Relaxed point defects in WGe3Ni12 (Im-3m)

Each is one defect in a periodic cell, named by the atoms that it adds and removes. Nearby atoms may have rearranged, and its site needn't be the most stable one. Unless it was free, the lattice is the bulk crystal's, which may come from another functional.

One interstitial C atom (CGe12Ni48W4), relaxed in PBEsol with the lattice free:
65
Lattice="-0.0111 -7.1082 7.1082 7.1082 0.0111 7.1082 -7.1082 7.1082 0.0111" pbc="T T T"
Ni -1.797 1.798 0.045
Ge -3.596 3.597 0.041
W -7.08 7.081 0.032
Ni -5.336 3.566 1.775
Ge -0.016 0.018 3.54
Ni -1.796 1.797 3.543
Ge -7.071 3.597 3.515
W -3.564 3.565 3.547
Ni -5.336 5.337 3.547
Ge -3.596 7.072 3.515
Ni -1.785 -3.483 5.326
Ni -0.009 -1.745 5.318
Ni -1.786 0.015 5.325
Ni 1.746 0.01 5.318
Ni -7.066 1.798 5.314
Ni -3.569 1.797 5.315
Ni -0.014 1.787 5.325
Ni 3.484 1.786 5.326
Ni -5.328 3.574 5.323
Ni -1.796 3.57 5.315
Ni -3.573 5.329 5.323
Ni -1.797 7.067 5.314
Ni 1.749 -5.326 7.093
Ge 0.014 -3.487 7.125
Ni 1.754 -1.753 7.094
Ni -1.793 -1.745 7.102
Ni 5.327 -1.748 7.093
Ge -3.571 0.018 7.095
W -0.018 0.019 7.093
Ge 3.489 -0.012 7.125
Ni -1.786 1.787 7.098
Ni 1.746 1.795 7.102
Ge -3.566 3.567 7.1
Ge -0.016 3.572 7.095
Ni 1.749 -7.092 8.861
Ni -0.018 -5.326 8.86
Ni 3.533 -5.306 8.878
Ni -1.8 -3.534 8.891
Ni 1.766 -3.54 8.877
Ni 5.307 -3.532 8.878
Ni -3.576 -1.771 8.883
Ni -0.017 -1.753 8.865
Ni 3.541 -1.764 8.877
Ni 7.093 -1.748 8.861
Ni -1.793 0.01 8.857
Ni 1.754 0.019 8.865
Ni 5.327 0.019 8.86
Ni -0.009 1.795 8.857
Ni 3.535 1.801 8.891
Ni 1.766 -5.306 10.644
W 3.497 -3.496 10.609
Ni -1.8 -1.779 10.647
Ni 5.307 -1.765 10.644
Ge 0.014 -0.012 10.6
Ni -1.785 1.786 10.595
Ni 1.78 1.801 10.647
Ge -0.022 -3.541 10.654
Ni 1.766 -1.764 10.652
Ge 3.543 0.024 10.654
C 5.312 -5.31 12.423
Ni 1.766 -3.532 12.418
Ni 3.533 -1.765 12.418
Ni -0.018 -1.748 12.439
Ni 1.749 0.019 12.439
Ni 1.749 -1.748 14.205
